Relaxed point defects in Ag15Po3Li5 (P-3)

Each is one defect in a periodic cell, named by the atoms that it adds and removes. Nearby atoms may have rearranged, and its site needn't be the most stable one. Unless it was free, the lattice is the bulk crystal's, which may come from another functional.

One Li vacancy (Ag90Li29Po18), relaxed in r2SCAN:
137
Lattice="-7.4836 -4.3206 0 7.4836 -4.3206 0 0 0 44.9669" pbc="T T T"
Ag 0.828 -7.2 1.17
Ag -1.66 -5.759 1.17
Ag 3.329 -5.759 1.17
Ag -4.157 -4.324 1.17
Ag 0.832 -4.324 1.17
Ag 5.821 -4.324 1.17
Ag -1.666 -2.879 1.17
Ag 3.323 -2.879 1.17
Ag 0.834 -1.438 1.17
Ag -0.838 -7.201 3.559
Ag -3.322 -5.766 3.559
Ag 1.667 -5.766 3.559
Ag -5.818 -4.315 3.559
Ag -0.829 -4.315 3.559
Ag 4.161 -4.315 3.559
Ag -3.333 -2.881 3.559
Ag 1.656 -2.881 3.559
Ag -0.828 -1.446 3.559
Ag 0 -5.761 5.923
Ag -2.495 -4.321 5.924
Ag 2.495 -4.321 5.924
Ag -2.495 -1.44 5.923
Ag 2.495 -1.44 5.923
Ag 0 0 5.924
Ag -4.989 -2.88 5.964
Ag 0 -2.88 5.964
Ag 4.989 -2.88 5.964
Ag 0.819 -7.2 8.317
Ag -1.656 -5.75 8.317
Ag 3.333 -5.75 8.317
Ag -4.152 -4.332 8.318
Ag 0.837 -4.332 8.317
Ag 5.826 -4.332 8.317
Ag -1.676 -2.879 8.317
Ag 3.313 -2.88 8.318
Ag 0.839 -1.43 8.318
Ag -0.8 -7.204 10.683
Ag -3.339 -5.732 10.683
Ag 1.65 -5.732 10.683
Ag -5.839 -4.346 10.683
Ag -0.85 -4.346 10.683
Ag 4.139 -4.346 10.683
Ag -3.295 -2.883 10.683
Ag 1.694 -2.883 10.683
Ag -0.845 -1.412 10.683
Po 2.494 -7.201 13.117
Po 0 -2.881 13.117
Po 4.99 -2.88 13.117
Li -2.496 -4.32 13.78
Li 2.495 -4.32 13.78
Li 0 -0.001 13.78
Li -4.989 -2.881 16.079
Li 0 -2.88 16.079
Li 4.989 -2.881 16.079
Po -2.496 -4.32 16.782
Po 2.496 -4.32 16.782
Po 0 -0.001 16.782
Li 0 -5.761 17.767
Li -2.495 -1.44 17.775
Li 2.495 -1.44 17.775
Li -2.495 -4.32 19.745
Li 2.495 -4.32 19.745
Li 0 -0.001 19.745
Po 0 -5.761 20.621
Po -2.495 -1.44 20.635
Po 2.495 -1.44 20.635
Li -2.486 -7.196 21.595
Li 2.486 -7.196 21.595
Li 0 -2.89 21.595
Li 0 -5.761 23.575
Li -2.495 -1.44 23.584
Li 2.495 -1.44 23.584
Po -2.476 -7.19 24.463
Po 2.476 -7.19 24.463
Po 0 -2.902 24.463
Li -2.534 -4.298 25.399
Li 2.534 -4.298 25.399
Li 0 -0.045 25.399
Li -2.347 -7.116 27.456
Li 2.347 -7.116 27.456
Li 0 -3.051 27.456
Po -2.615 -4.251 28.261
Po 2.616 -4.251 28.261
Po 0 -0.14 28.261
Li -2.495 -1.44 28.74
Li 2.495 -1.44 28.741
Li 0 -8.627 31.12
Li -2.482 -4.328 31.12
Li 2.482 -4.328 31.12
Po 0 -5.761 31.829
Po -2.495 -1.44 31.858
Po 2.495 -1.44 31.859
Ag 0.844 -7.227 34.221
Ag -1.692 -5.758 34.221
Ag 3.29 -5.758 34.239
Ag -4.137 -4.291 34.24
Ag 0.848 -4.297 34.221
Ag 5.841 -4.29 34.239
Ag -1.647 -2.913 34.239
Ag 3.341 -2.913 34.24
Ag 0.795 -1.437 34.24
Ag -0.839 -7.213 36.603
Ag -3.309 -5.762 36.601
Ag 1.677 -5.761 36.603
Ag -5.829 -4.305 36.601
Ag -0.838 -4.308 36.603
Ag 4.151 -4.308 36.606
Ag -3.334 -2.893 36.606
Ag 1.654 -2.895 36.601
Ag -0.817 -1.441 36.606
Ag 0 -5.761 38.957
Ag -2.495 -4.321 38.999
Ag 2.494 -4.32 38.999
Ag -4.989 -2.881 38.999
Ag 0 -2.88 38.999
Ag 4.989 -2.88 38.999
Ag -2.495 -1.44 38.96
Ag 2.495 -1.44 38.956
Ag 0 0 38.999
Ag 0.828 -7.195 41.362
Ag -1.656 -5.761 41.362
Ag 3.332 -5.761 41.363
Ag -4.161 -4.326 41.363
Ag 0.828 -4.326 41.362
Ag 5.817 -4.326 41.363
Ag -1.666 -2.875 41.363
Ag 3.323 -2.875 41.363
Ag 0.838 -1.44 41.363
Ag -0.834 -7.203 43.752
Ag -3.323 -5.762 43.752
Ag 1.666 -5.762 43.752
Ag -5.821 -4.317 43.752
Ag -0.832 -4.318 43.752
Ag 4.157 -4.317 43.752
Ag -3.329 -2.883 43.752
Ag 1.661 -2.883 43.752
Ag -0.828 -1.441 43.752
